Relaxed structures from a DFT study of the L12 Al3Sc(111) / 8.1 Cl atoms per nm² / L12 Al3Sc(111) junction

They can include metastable forms and reference structures, such as a clean host or a free molecule. Learned potentials proposed many of the starting structures, and made any amorphous part.

The stack (Al93Cl7Sc31), relaxed in r2SCAN under constraints:
131
Lattice="10.0101 0 0 -5.005 8.669 0 0 0 39" pbc="T T F"
Al 1.668 0 6.5
Sc 6.673 0 6.5
Al -0.834 1.445 6.5
Al 4.171 1.445 6.5
Sc 1.668 2.89 6.5
Al 6.673 2.89 6.5
Al -0.834 4.335 6.5
Al 4.171 4.335 6.5
Sc -3.337 5.779 6.5
Al 1.668 5.779 6.5
Al -0.834 7.224 6.5
Al 4.171 7.224 6.5
Sc 3.337 0 8.859
Al 8.342 0 8.859
Al 0.834 1.445 8.859
Al 5.839 1.445 8.859
Sc -1.668 2.89 8.859
Al 3.337 2.89 8.859
Al 0.834 4.335 8.859
Al 5.839 4.335 8.859
Al -1.668 5.779 8.859
Sc 3.337 5.779 8.859
Al -4.171 7.224 8.859
Al 0.834 7.224 8.859
Al 5.008 0 11.234
Sc 10.008 0.001 11.246
Al 2.503 1.44 11.233
Al 7.509 1.442 11.238
Al -0.008 2.887 11.238
Sc 5.007 2.891 11.222
Al 2.498 4.335 11.23
Al 7.511 4.325 11.22
Sc 0.001 5.779 11.248
Al 4.991 5.78 11.221
Al -2.497 7.235 11.218
Al 2.502 7.22 11.243
Sc -3.339 5.793 13.495
Al 1.638 0.003 13.632
Sc 6.676 0.004 13.579
Al 4.183 1.46 13.624
Sc 1.669 2.879 13.556
Al 6.663 2.877 13.623
Al -0.84 4.329 13.638
Al 4.156 4.327 13.6
Al -0.823 7.216 13.627
Al 9.173 1.42 13.681
Al 1.655 5.777 13.66
Al 4.165 7.237 13.662
Al 5.803 4.343 15.789
Al 3.385 2.838 15.929
Al 0.832 4.245 15.923
Al -1.776 5.773 15.871
Al 5.794 7.199 15.933
Al 0.812 1.416 15.989
Al 5.79 1.497 16
Al 0.892 7.311 15.981
Sc -1.699 8.62 16.111
Al 3.388 8.655 16.084
Sc 8.297 2.919 16.24
Sc 3.291 5.718 16.21
Al -0.071 5.773 17.839
Sc 5.5 3.889 18.507
Cl -1.852 8.537 18.598
Sc -4.285 8.609 18.558
Cl 7.845 3.053 18.742
Cl 3.275 4.983 18.68
Cl 6.297 6.103 19.475
Cl 1.005 2.211 19.716
Cl 3.593 8.23 19.801
Cl 4.871 2.009 19.93
Al -0.27 5.801 20.433
Sc 1.369 3.187 22.089
Sc -3.486 6.064 22.12
Al 3.954 7.567 22.116
Al 1.604 0.23 22.3
Al 3.966 1.729 22.267
Al -1.199 4.4 22.338
Al 3.927 4.722 22.272
Al 1.528 6.146 22.297
Al -0.966 7.583 22.277
Al 6.446 0.292 22.415
Al 8.775 1.716 22.438
Al 6.426 3.138 22.386
Al 4.785 0.293 24.638
Al 2.278 1.757 24.606
Al 2.266 4.636 24.588
Al 4.802 6.085 24.596
Al -2.695 7.501 24.611
Al 2.289 7.526 24.618
Sc 9.835 0.289 24.668
Al 7.266 1.737 24.711
Al -0.229 3.166 24.651
Sc 4.747 3.213 24.714
Al 7.269 4.617 24.656
Sc -0.231 6.034 24.727
Sc 3.115 0.297 27.02
Al 8.129 0.304 27.034
Al 0.62 1.749 27.03
Al 5.621 1.744 27.047
Al 3.102 3.185 27.039
Al 0.623 4.625 27.041
Al 5.624 4.648 27.037
Al -1.89 6.081 27.043
Sc 3.119 6.077 27.008
Al 0.62 7.527 27.032
Al 5.627 7.513 27.028
Sc 8.125 3.199 27.052
Al 1.452 0.301 29.408
Sc 6.457 0.301 29.408
Al 3.955 1.746 29.408
Al 8.96 1.746 29.408
Sc 1.452 3.19 29.408
Al 6.457 3.19 29.408
Al -1.05 4.635 29.408
Al 3.955 4.635 29.408
Al 1.452 6.08 29.408
Sc 6.457 6.08 29.408
Al -1.05 7.525 29.408
Al 3.955 7.525 29.408
Al 4.789 0.301 31.767
Sc 9.794 0.301 31.767
Al 2.286 1.746 31.767
Al 7.291 1.746 31.767
Al -0.216 3.19 31.767
Sc 4.789 3.19 31.767
Al 2.286 4.635 31.767
Al 7.291 4.635 31.767
Sc -0.216 6.08 31.767
Al 4.789 6.08 31.767
Al -2.719 7.525 31.767
Al 2.286 7.525 31.767

The stack (Al93Cl7Sc31), relaxed in r2SCAN under constraints:
131
Lattice="10.0101 0 0 -5.005 8.669 0 0 0 39" pbc="T T F"
Al 1.668 0 6.5
Sc 6.673 0 6.5
Al -0.834 1.445 6.5
Al 4.171 1.445 6.5
Sc 1.668 2.89 6.5
Al 6.673 2.89 6.5
Al -0.834 4.335 6.5
Al 4.171 4.335 6.5
Sc -3.337 5.779 6.5
Al 1.668 5.779 6.5
Al -0.834 7.224 6.5
Al 4.171 7.224 6.5
Sc 3.337 0 8.859
Al 8.342 0 8.859
Al 0.834 1.445 8.859
Al 5.839 1.445 8.859
Sc -1.668 2.89 8.859
Al 3.337 2.89 8.859
Al 0.834 4.335 8.859
Al 5.839 4.335 8.859
Al -1.668 5.779 8.859
Sc 3.337 5.779 8.859
Al -4.171 7.224 8.859
Al 0.834 7.224 8.859
Al 4.994 0.001 11.22
Al 2.506 1.442 11.235
Al 7.514 1.458 11.222
Al 0.003 2.893 11.232
Sc 5.005 2.892 11.241
Al -2.498 4.333 11.243
Al 2.508 4.34 11.241
Sc 0 5.779 11.243
Al 5.008 5.777 11.237
Al -2.503 7.221 11.235
Al 2.509 7.215 11.22
Sc 5.005 8.666 11.221
Sc 6.663 0.008 13.5
Al -0.826 1.454 13.594
Al 4.181 1.469 13.628
Sc 1.678 2.884 13.567
Al 1.669 5.779 13.632
Sc 6.668 5.778 13.585
Al -0.836 7.21 13.629
Al 4.185 7.227 13.616
Al -3.352 8.662 13.627
Al 6.666 2.903 13.654
Al -0.828 4.345 13.657
Al 4.194 4.32 13.676
Al 8.333 0.031 15.78
Al 0.852 1.367 15.907
Al 5.88 1.483 15.899
Al 0.909 4.301 15.916
Al 0.877 7.303 15.861
Al 3.372 2.908 15.979
Al -1.774 5.771 15.971
Al -4.184 7.27 16.002
Sc 3.391 0.014 16.144
Al 5.838 4.282 16.084
Sc -1.58 2.883 16.222
Sc 3.337 5.838 16.229
Al 0.03 5.841 17.825
Sc 4.343 8.605 18.341
Sc 4.812 2.384 18.489
Cl 3.572 0.273 18.631
Cl -0.693 2.398 18.698
Cl 3.443 6.323 18.723
Cl 6.724 0.491 19.157
Cl 2.766 3.263 19.746
Cl 6.258 3.996 19.931
Cl -3.926 7.752 20.089
Al -0.178 5.822 20.399
Al 6.607 0.254 21.481
Sc 1.625 3.223 22.066
Sc -3.4 6.035 22.056
Al 1.7 0.349 22.235
Al 6.57 2.969 22.194
Al 4.234 1.55 22.322
Al 9.037 1.639 22.267
Al -1.013 4.371 22.312
Al 1.574 6.182 22.32
Al -0.831 7.539 22.298
Al 3.996 4.857 22.373
Al 3.885 7.587 22.376
Al -2.576 7.463 24.546
Al 4.959 0.242 24.583
Al 7.396 1.64 24.559
Al 2.417 1.75 24.605
Al -0.077 3.116 24.582
Sc 4.883 3.202 24.609
Al -2.623 4.579 24.552
Al 2.378 4.615 24.615
Al 4.952 6.072 24.638
Al 2.377 7.499 24.628
Sc -0.035 0.254 24.673
Sc -0.131 5.98 24.715
Sc 3.224 0.244 26.968
Al 8.236 0.259 26.995
Al 0.737 1.708 27.003
Al 5.726 1.704 26.985
Sc -1.776 3.144 26.96
Al 3.226 3.142 26.989
Al 0.733 4.575 27.015
Al 5.731 4.592 26.992
Al -1.791 6.028 27.003
Sc 3.23 6.031 27.004
Al -4.273 7.467 27.005
Al 0.724 7.474 27.01
Al 1.56 0.253 29.365
Sc 6.566 0.253 29.365
Al -0.942 1.698 29.365
Al 4.063 1.698 29.365
Sc 1.56 3.142 29.365
Al 6.566 3.142 29.365
Al -0.942 4.587 29.365
Al 4.063 4.587 29.365
Sc -3.445 6.032 29.365
Al 1.56 6.032 29.365
Al -0.942 7.477 29.365
Al 4.063 7.477 29.365
Sc -0.108 0.253 31.724
Al 4.897 0.253 31.724
Al 2.395 1.698 31.724
Al 7.4 1.698 31.724
Al -0.108 3.142 31.724
Sc 4.897 3.142 31.724
Al -2.61 4.587 31.724
Al 2.395 4.587 31.724
Sc -0.108 6.032 31.724
Al 4.897 6.032 31.724
Al -2.61 7.477 31.724
Al 2.395 7.477 31.724

The stack (Al93Cl7Sc31), relaxed in r2SCAN under constraints:
131
Lattice="10.0101 0 0 -5.005 8.669 0 0 0 39" pbc="T T F"
Al 1.668 0 6.5
Sc 6.673 0 6.5
Al -0.834 1.445 6.5
Al 4.171 1.445 6.5
Sc 1.668 2.89 6.5
Al 6.673 2.89 6.5
Al -0.834 4.335 6.5
Al 4.171 4.335 6.5
Sc -3.337 5.779 6.5
Al 1.668 5.779 6.5
Al -0.834 7.224 6.5
Al 4.171 7.224 6.5
Sc 3.337 0 8.859
Al 8.342 0 8.859
Al 0.834 1.445 8.859
Al 5.839 1.445 8.859
Sc -1.668 2.89 8.859
Al 3.337 2.89 8.859
Al 0.834 4.335 8.859
Al 5.839 4.335 8.859
Al -1.668 5.779 8.859
Sc 3.337 5.779 8.859
Al -4.171 7.224 8.859
Al 0.834 7.224 8.859
Al 4.999 0.002 11.236
Al 2.503 1.446 11.236
Al 7.509 1.451 11.234
Al 0.004 2.89 11.233
Sc 5.001 2.89 11.241
Al -2.497 4.325 11.219
Al 2.502 4.339 11.242
Sc 0.003 5.78 11.243
Al 4.992 5.779 11.223
Al -2.499 7.232 11.221
Al 2.501 7.224 11.233
Sc -5.002 8.668 11.225
Sc 6.671 5.769 13.506
Al 1.651 0.008 13.629
Sc 6.673 0.013 13.562
Al -0.82 1.431 13.626
Sc 1.674 2.88 13.578
Al 6.646 2.891 13.619
Al -0.821 4.34 13.619
Al -0.836 7.225 13.626
Al 4.158 7.231 13.61
Al 4.166 1.469 13.664
Al 4.164 4.321 13.661
Al 1.659 5.778 13.657
Al 5.808 7.22 15.825
Al 8.395 0.052 15.924
Al 5.807 1.49 15.947
Al 5.792 4.359 15.923
Al -1.763 5.777 15.859
Al 0.837 7.301 15.913
Al 0.797 1.395 16.02
Al 0.895 4.239 15.961
Al 3.384 2.902 16.091
Sc 8.306 2.936 16.109
Sc 3.296 5.845 16.223
Sc -1.708 8.636 16.2
Al -0.059 5.767 17.818
Sc 5.626 2.992 18.511
Cl 8.076 2.957 18.597
Sc -4.469 7.83 18.551
Cl 3.33 6.666 18.698
Cl -2.071 8.424 18.705
Cl 6.046 0.49 19.159
Cl 6.265 5.482 19.359
Cl 3.386 3.311 19.876
Cl 0.342 1.292 19.965
Al -0.288 5.389 20.365
Al 1.393 8.61 21.364
Sc 1.431 2.759 21.951
Sc 6.546 5.619 21.991
Al 3.975 4.302 22.089
Al 6.392 2.651 22.221
Al -1.194 3.913 22.229
Al 1.536 5.783 22.196
Al 3.919 7.117 22.156
Al -0.939 7.161 22.205
Al -3.438 8.453 22.169
Al 4.04 1.179 22.306
Al 8.733 1.162 22.272
Al 2.256 4.194 24.444
Al 2.28 1.311 24.505
Al 7.227 1.268 24.538
Al -0.209 2.711 24.496
Al 7.257 4.161 24.511
Al 4.827 5.662 24.502
Al -2.69 7.052 24.51
Al 2.272 7.123 24.452
Al -0.197 8.508 24.536
Sc 4.73 2.786 24.602
Sc -0.236 5.575 24.61
Sc 4.832 8.521 24.587
Al 0.613 1.287 26.922
Al 5.609 1.285 26.92
Al 3.098 2.724 26.92
Sc 8.121 2.732 26.899
Al 0.616 4.162 26.916
Al 5.618 4.18 26.926
Al -1.899 5.616 26.922
Sc 3.111 5.614 26.872
Al 5.621 7.043 26.91
Al 0.607 7.056 26.918
Sc -1.905 8.503 26.912
Al 3.115 8.509 26.916
Al 3.947 1.279 29.284
Al 8.952 1.279 29.284
Sc 1.444 2.724 29.284
Al 6.449 2.724 29.284
Al -1.058 4.169 29.284
Al 3.947 4.169 29.284
Al 1.444 5.614 29.284
Sc 6.449 5.614 29.284
Al -1.058 7.058 29.284
Al 3.947 7.058 29.284
Al -3.561 8.503 29.284
Sc 1.444 8.503 29.284
Al 2.278 1.279 31.643
Al 7.284 1.279 31.643
Al -0.224 2.724 31.643
Sc 4.781 2.724 31.643
Al 2.278 4.169 31.643
Al 7.284 4.169 31.643
Sc -0.224 5.614 31.643
Al 4.781 5.614 31.643
Al -2.727 7.058 31.643
Al 2.278 7.058 31.643
Al -0.224 8.503 31.643
Sc 4.781 8.503 31.643

The stack (Al93Cl7Sc31), relaxed in r2SCAN under constraints:
131
Lattice="10.0101 0 0 -5.005 8.669 0 0 0 39" pbc="T T F"
Al 1.668 0 6.5
Sc 6.673 0 6.5
Al -0.834 1.445 6.5
Al 4.171 1.445 6.5
Sc 1.668 2.89 6.5
Al 6.673 2.89 6.5
Al -0.834 4.335 6.5
Al 4.171 4.335 6.5
Sc -3.337 5.779 6.5
Al 1.668 5.779 6.5
Al -0.834 7.224 6.5
Al 4.171 7.224 6.5
Sc 3.337 0 8.859
Al 8.342 0 8.859
Al 0.834 1.445 8.859
Al 5.839 1.445 8.859
Sc -1.668 2.89 8.859
Al 3.337 2.89 8.859
Al 0.834 4.335 8.859
Al 5.839 4.335 8.859
Al -1.668 5.779 8.859
Sc 3.337 5.779 8.859
Al -4.171 7.224 8.859
Al 0.834 7.224 8.859
Al 2.505 1.437 11.226
Al 7.507 1.444 11.234
Al -0.002 2.89 11.231
Sc 4.997 2.887 11.214
Al -2.502 4.338 11.237
Al 2.505 4.344 11.224
Al 5.007 5.782 11.227
Al -2.493 7.23 11.238
Al 2.51 7.219 11.235
Sc -5.001 8.666 11.228
Al -0.001 8.668 11.232
Sc 0.001 5.781 11.257
Sc 1.689 2.894 13.526
Al 4.199 1.454 13.627
Al 6.693 2.893 13.622
Al 4.2 4.337 13.6
Sc -3.345 5.816 13.557
Al 4.187 7.267 13.636
Sc 1.656 8.641 13.557
Al 1.658 0.027 13.653
Al -0.836 1.456 13.655
Al -0.847 4.321 13.696
Al 1.656 5.763 13.654
Al -0.835 7.204 13.677
Al 3.338 2.911 15.836
Al 5.963 1.544 15.92
Al 5.909 4.281 15.895
Al 0.897 7.238 15.943
Al 8.339 0.095 15.957
Al 0.784 1.434 15.965
Al 0.82 4.201 15.983
Al -1.749 5.721 16.027
Al -4.135 7.298 15.953
Sc 3.389 5.784 16.136
Sc 3.428 0.047 16.238
Sc -1.667 2.901 17.322
Al 0.057 5.77 17.954
Sc 4.581 2.97 18.317
Sc 4.65 8.221 18.467
Cl 3.91 5.762 18.628
Cl 3.983 0.553 18.664
Cl -0.221 1.946 19.193
Cl 6.798 3.507 19.285
Cl 2.235 8.578 19.39
Cl 2.696 3.191 19.951
Cl -3.564 7.413 20.09
Al 0.193 5.83 20.61
Al 7.08 0.25 21.656
Sc -2.951 6.107 22.331
Sc 2.039 3.222 22.37
Al -0.554 1.623 22.54
Al 7.004 3.033 22.538
Al -0.629 4.358 22.53
Al 2.023 6.168 22.54
Al -0.372 7.567 22.535
Al 2.206 0.368 22.577
Al 4.696 1.596 22.595
Al 4.524 4.77 22.574
Al 4.326 7.567 22.646
Al 7.845 1.66 24.842
Al 5.388 0.24 24.864
Al 2.864 1.746 24.902
Al 0.347 3.115 24.862
Al -2.178 4.58 24.853
Al 2.841 4.618 24.864
Al 5.387 6.053 24.885
Al -2.121 7.467 24.852
Al 2.818 7.502 24.895
Sc 0.412 0.249 24.953
Sc 5.332 3.179 24.966
Sc 0.316 5.974 24.959
Sc 3.682 0.243 27.266
Al 8.695 0.247 27.279
Al 1.191 1.704 27.283
Al 6.188 1.692 27.279
Sc -1.322 3.136 27.255
Al 3.674 3.138 27.287
Al 1.185 4.573 27.286
Al 6.193 4.593 27.284
Al -1.328 6.024 27.284
Sc 3.687 6.023 27.273
Al -3.814 7.463 27.284
Al 1.177 7.46 27.288
Al 2.017 0.248 29.65
Sc 7.022 0.248 29.65
Al -0.485 1.692 29.65
Al 4.52 1.692 29.65
Sc 2.017 3.137 29.65
Al 7.022 3.137 29.65
Al -0.485 4.582 29.65
Al 4.52 4.582 29.65
Sc -2.988 6.027 29.65
Al 2.017 6.027 29.65
Al -0.485 7.472 29.65
Al 4.52 7.472 29.65
Sc 0.349 0.248 32.01
Al 5.354 0.248 32.01
Al 2.851 1.692 32.01
Al 7.856 1.692 32.01
Al 0.349 3.137 32.01
Sc 5.354 3.137 32.01
Al -2.154 4.582 32.01
Al 2.851 4.582 32.01
Sc 0.349 6.027 32.01
Al 5.354 6.027 32.01
Al -2.154 7.472 32.01
Al 2.851 7.472 32.01

The stack (Al93Cl7Sc31), relaxed in r2SCAN under constraints:
131
Lattice="10.0101 0 0 -5.005 8.669 0 0 0 39" pbc="T T F"
Al 1.668 0 6.5
Sc 6.673 0 6.5
Al -0.834 1.445 6.5
Al 4.171 1.445 6.5
Sc 1.668 2.89 6.5
Al 6.673 2.89 6.5
Al -0.834 4.335 6.5
Al 4.171 4.335 6.5
Sc -3.337 5.779 6.5
Al 1.668 5.779 6.5
Al -0.834 7.224 6.5
Al 4.171 7.224 6.5
Sc 3.337 0 8.859
Al 8.342 0 8.859
Al 0.834 1.445 8.859
Al 5.839 1.445 8.859
Sc -1.668 2.89 8.859
Al 3.337 2.89 8.859
Al 0.834 4.335 8.859
Al 5.839 4.335 8.859
Al -1.668 5.779 8.859
Sc 3.337 5.779 8.859
Al -4.171 7.224 8.859
Al 0.834 7.224 8.859
Sc 10.003 0 11.242
Al 2.5 1.441 11.224
Al 7.513 1.446 11.222
Al -0.007 2.89 11.231
Sc 5.009 2.888 11.239
Al -2.497 4.333 11.219
Al 2.503 4.335 11.226
Al 4.995 5.78 11.224
Al -2.501 7.232 11.215
Al 2.508 7.215 11.226
Al -0.003 8.667 11.217
Sc 0.003 5.779 11.275
Sc 1.663 2.879 13.533
Sc -3.325 5.798 13.503
Sc 1.664 8.666 13.512
Al 1.643 0.009 13.64
Al 4.17 1.46 13.624
Al 6.683 2.884 13.624
Al 4.158 4.341 13.623
Al -0.827 7.222 13.64
Al 9.167 1.431 13.678
Al -0.828 4.337 13.684
Al 1.675 5.772 13.675
Al 4.17 7.237 13.676
Al 5.827 4.336 15.808
Al 5.823 1.49 15.926
Al 3.381 2.873 15.935
Al 0.889 7.298 15.935
Al 0.791 1.386 16.004
Al 0.905 4.223 15.985
Al -1.749 5.796 15.96
Al 5.81 7.261 15.965
Al 8.342 0.02 16.06
Sc -1.65 8.647 16.095
Sc -1.69 2.933 16.238
Sc 3.337 5.753 16.272
Al 0.106 5.75 17.933
Sc 5.792 0.182 18.493
Sc 5.934 4.332 18.58
Cl -1.644 8.609 18.601
Cl 8.165 3.173 18.753
Cl 3.706 5.465 18.752
Cl 1.603 2.748 19.492
Cl 5.099 2.323 19.671
Cl -3.236 6.147 19.946
Cl 2.69 8.603 20.001
Al 0.166 5.958 20.668
Al 1.893 2.859 21.634
Sc -3.032 5.78 22.46
Sc 1.934 8.601 22.455
Al 7.03 2.877 22.627
Al -0.498 4.263 22.614
Al 1.957 5.619 22.615
Al -0.692 7.452 22.609
Al 1.914 0.153 22.682
Al 4.313 1.517 22.696
Al -0.453 1.552 22.698
Al 4.33 4.256 22.658
Al 4.386 7.049 22.691
Al 2.751 4.307 24.943
Al 5.257 0.016 24.967
Al 7.773 1.427 24.962
Al 2.74 1.465 24.979
Al 0.288 2.895 24.967
Al -2.221 4.335 24.951
Al 5.283 5.743 24.985
Sc 0.229 5.824 25.047
Al -2.264 7.243 24.968
Al 2.736 7.198 24.97
Sc 5.309 2.88 25.076
Sc -4.782 8.622 25.064
Al 1.085 1.442 27.379
Al 6.1 1.43 27.386
Sc -1.42 2.89 27.37
Al 3.592 2.885 27.384
Al 1.08 4.342 27.382
Al 6.101 4.346 27.385
Al -1.42 5.778 27.382
Sc 3.589 5.777 27.372
Al -3.911 7.21 27.385
Al 1.089 7.225 27.385
Sc -1.413 8.662 27.372
Al 3.577 8.665 27.382
Al -0.58 1.443 29.751
Al 4.425 1.443 29.751
Sc 1.923 2.888 29.751
Al 6.928 2.888 29.751
Al -0.58 4.333 29.751
Al 4.425 4.333 29.751
Sc -3.083 5.778 29.751
Al 1.923 5.778 29.751
Al -0.58 7.222 29.751
Al 4.425 7.222 29.751
Al -3.083 8.667 29.751
Sc 1.923 8.667 29.751
Al 2.757 1.443 32.111
Al 7.762 1.443 32.111
Al 0.254 2.888 32.111
Sc 5.259 2.888 32.111
Al -2.248 4.333 32.111
Al 2.757 4.333 32.111
Sc 0.254 5.778 32.111
Al 5.259 5.778 32.111
Al -2.248 7.222 32.111
Al 2.757 7.222 32.111
Sc -4.751 8.667 32.111
Al 0.254 8.667 32.111

The stack (Al93Cl7Sc31), relaxed in r2SCAN under constraints:
131
Lattice="10.0101 0 0 -5.005 8.669 0 0 0 39" pbc="T T F"
Al 1.668 0 6.5
Sc 6.673 0 6.5
Al -0.834 1.445 6.5
Al 4.171 1.445 6.5
Sc 1.668 2.89 6.5
Al 6.673 2.89 6.5
Al -0.834 4.335 6.5
Al 4.171 4.335 6.5
Sc -3.337 5.779 6.5
Al 1.668 5.779 6.5
Al -0.834 7.224 6.5
Al 4.171 7.224 6.5
Sc 3.337 0 8.859
Al 8.342 0 8.859
Al 0.834 1.445 8.859
Al 5.839 1.445 8.859
Sc -1.668 2.89 8.859
Al 3.337 2.89 8.859
Al 0.834 4.335 8.859
Al 5.839 4.335 8.859
Al -1.668 5.779 8.859
Sc 3.337 5.779 8.859
Al -4.171 7.224 8.859
Al 0.834 7.224 8.859
Al 4.996 0.001 11.23
Al 2.502 1.445 11.234
Al 7.512 1.453 11.222
Al 0.001 2.893 11.231
Sc 4.999 2.895 11.224
Al -2.501 4.336 11.231
Al 2.504 4.34 11.241
Sc 0.001 5.78 11.248
Al 5.006 5.78 11.233
Al -2.499 7.228 11.24
Al 2.509 7.216 11.231
Sc -4.998 8.666 11.225
Sc 6.678 0.006 13.532
Al -0.815 1.448 13.587
Al 4.144 1.451 13.604
Sc 1.666 2.89 13.57
Al 6.667 2.908 13.586
Al -0.829 4.345 13.648
Sc -3.334 5.777 13.57
Al 4.19 7.206 13.604
Al 1.652 0 13.667
Al 4.179 4.318 13.668
Al 1.659 5.772 13.653
Al -0.837 7.213 13.654
Al 5.791 1.506 15.756
Al 3.409 8.658 15.759
Al 0.865 7.277 15.895
Al 0.847 1.422 15.988
Al 3.352 2.931 16.008
Al 0.862 4.25 15.957
Al 5.814 4.333 15.987
Al -1.759 5.76 15.962
Al -4.145 7.261 16.003
Sc 8.308 2.833 16.122
Sc 3.411 0.026 16.258
Sc 3.318 5.858 16.257
Al 0.007 5.787 17.858
Sc 9.668 0.017 18.356
Sc 5.192 2.6 18.355
Cl 7.587 1.581 18.541
Cl 4.067 0.435 18.743
Cl 3.353 6.627 18.743
Cl 0.651 1.984 19.531
Cl 6.396 4.443 19.534
Cl 3.361 3.516 20.074
Cl -3.636 7.559 20.069
Al -0.205 5.423 20.4
Sc 1.517 2.776 21.906
Sc 6.653 5.595 21.906
Al 1.584 8.517 22.119
Al 4.047 4.369 22.177
Al -3.244 8.579 22.175
Al 4.175 1.162 22.268
Al 8.973 1.179 22.257
Al 6.548 2.58 22.256
Al -1.078 3.912 22.252
Al 1.576 5.732 22.276
Al -0.824 7.118 22.278
Al 3.929 7.083 22.269
Al 7.388 1.235 24.524
Al 2.413 1.335 24.542
Al -0.08 2.687 24.511
Al 2.373 4.185 24.463
Al 7.377 4.164 24.513
Al 4.962 5.645 24.542
Al -2.562 7.037 24.462
Al 2.385 7.078 24.537
Al -0.064 8.493 24.538
Sc 4.862 2.785 24.581
Sc 4.99 8.489 24.579
Sc -0.133 5.542 24.659
Al 0.736 1.262 26.932
Al 5.733 1.265 26.918
Al 3.222 2.701 26.924
Sc 8.241 2.71 26.902
Al 0.738 4.134 26.938
Al 5.735 4.154 26.933
Al -1.788 5.594 26.938
Sc 3.233 5.583 26.902
Al 0.73 7.037 26.937
Al 5.741 7.026 26.922
Sc -1.782 8.479 26.902
Al 3.239 8.485 26.919
Al 4.067 1.26 29.292
Al 9.072 1.26 29.292
Sc 1.565 2.705 29.292
Al 6.57 2.705 29.292
Al -0.938 4.149 29.292
Al 4.067 4.149 29.292
Al 1.565 5.594 29.292
Sc 6.57 5.594 29.292
Al -0.938 7.039 29.292
Al 4.067 7.039 29.292
Al -3.441 8.484 29.292
Sc 1.565 8.484 29.292
Al 2.399 1.26 31.652
Al 7.404 1.26 31.652
Al -0.104 2.705 31.652
Sc 4.901 2.705 31.652
Al 2.399 4.149 31.652
Al 7.404 4.149 31.652
Sc -0.104 5.594 31.652
Al 4.901 5.594 31.652
Al -2.606 7.039 31.652
Al 2.399 7.039 31.652
Al -0.104 8.484 31.652
Sc 4.901 8.484 31.652

The stack (Al93Cl7Sc31), relaxed in r2SCAN under constraints:
131
Lattice="10.0101 0 0 -5.005 8.669 0 0 0 39" pbc="T T F"
Al 1.668 0 6.5
Sc 6.673 0 6.5
Al -0.834 1.445 6.5
Al 4.171 1.445 6.5
Sc 1.668 2.89 6.5
Al 6.673 2.89 6.5
Al -0.834 4.335 6.5
Al 4.171 4.335 6.5
Sc -3.337 5.779 6.5
Al 1.668 5.779 6.5
Al -0.834 7.224 6.5
Al 4.171 7.224 6.5
Sc 3.337 0 8.859
Al 8.342 0 8.859
Al 0.834 1.445 8.859
Al 5.839 1.445 8.859
Sc -1.668 2.89 8.859
Al 3.337 2.89 8.859
Al 0.834 4.335 8.859
Al 5.839 4.335 8.859
Al -1.668 5.779 8.859
Sc 3.337 5.779 8.859
Al -4.171 7.224 8.859
Al 0.834 7.224 8.859
Al 2.507 1.435 11.227
Al 7.504 1.445 11.223
Al 0.008 2.89 11.232
Sc 5.004 2.891 11.234
Al -2.499 4.336 11.246
Al 2.511 4.349 11.236
Al 4.997 5.779 11.233
Al -2.496 7.234 11.23
Al 2.507 7.209 11.223
Al -0.019 8.667 11.219
Sc 5.001 8.666 11.218
Sc 0.006 5.778 11.27
Sc 1.628 8.63 13.526
Al 1.647 0.03 13.611
Al 4.182 1.44 13.617
Al 9.16 1.456 13.631
Sc 1.723 2.893 13.565
Al 4.187 4.349 13.637
Sc -3.362 5.832 13.572
Al -0.856 7.21 13.645
Al 4.134 7.234 13.608
Al 6.677 2.885 13.673
Al -0.85 4.29 13.677
Al 1.632 5.761 13.702
Al 8.317 0.145 15.921
Al 0.685 1.49 15.927
Al -1.633 5.621 15.942
Al 5.705 7.37 15.937
Al 5.894 1.489 15.953
Al 3.485 2.889 15.985
Al 5.937 4.268 15.979
Al 0.808 7.273 16.05
Al 0.765 4.224 16.094
Sc 3.307 5.798 16.136
Sc -1.709 8.653 16.076
Al 8.325 2.88 16.787
Al 1.133 5.829 18.28
Cl -1.997 8.167 18.559
Cl 3.367 6.027 18.701
Cl -1.377 2.787 19.086
Cl 4.464 2.833 19.18
Cl 6.401 0.415 20.048
Cl 6.662 5.461 20.053
Cl 1.646 2.151 20.334
Sc 6.538 3.022 20.381
Sc 3.746 0.761 20.49
Al 0.279 5.834 20.855
Sc 6.852 0.123 22.621
Sc -3.059 5.855 22.563
Sc 1.902 2.981 22.691
Al 2.063 5.896 22.821
Al -0.633 7.412 22.835
Al 4.432 7.369 22.801
Al 1.927 0.065 22.914
Al -0.659 1.55 22.906
Al -0.618 4.359 22.872
Al 4.437 4.451 22.881
Al 4.465 1.669 23.02
Al 6.942 2.998 23.08
Al 5.28 0.129 25.211
Al 2.759 1.576 25.227
Al 7.78 1.553 25.242
Al 0.26 3.021 25.205
Al -2.234 4.483 25.215
Al 2.777 4.476 25.181
Al 5.27 5.919 25.153
Al -2.239 7.348 25.181
Al 2.794 7.354 25.153
Sc 0.281 0.141 25.323
Sc 0.279 5.916 25.265
Sc 5.263 3.027 25.397
Sc 3.615 0.131 27.594
Al 8.614 0.129 27.624
Al 1.107 1.58 27.631
Al 6.119 1.569 27.642
Sc -1.395 3.03 27.606
Al 3.592 3.024 27.644
Al 1.105 4.469 27.611
Al 6.115 4.481 27.64
Al -1.385 5.916 27.619
Sc 3.611 5.914 27.587
Al 1.108 7.35 27.615
Al -3.893 7.352 27.618
Al 1.942 0.134 29.99
Sc 6.947 0.134 29.99
Al -0.561 1.579 29.99
Al 4.444 1.579 29.99
Sc 1.942 3.023 29.99
Al 6.947 3.023 29.99
Al -0.561 4.468 29.99
Al 4.444 4.468 29.99
Sc -3.063 5.913 29.99
Al 1.942 5.913 29.99
Al -0.561 7.358 29.99
Al 4.444 7.358 29.99
Sc 0.273 0.134 32.349
Al 5.279 0.134 32.349
Al 2.776 1.579 32.349
Al 7.781 1.579 32.349
Al 0.273 3.023 32.349
Sc 5.279 3.023 32.349
Al -2.229 4.468 32.349
Al 2.776 4.468 32.349
Sc 0.273 5.913 32.349
Al 5.279 5.913 32.349
Al -2.229 7.358 32.349
Al 2.776 7.358 32.349
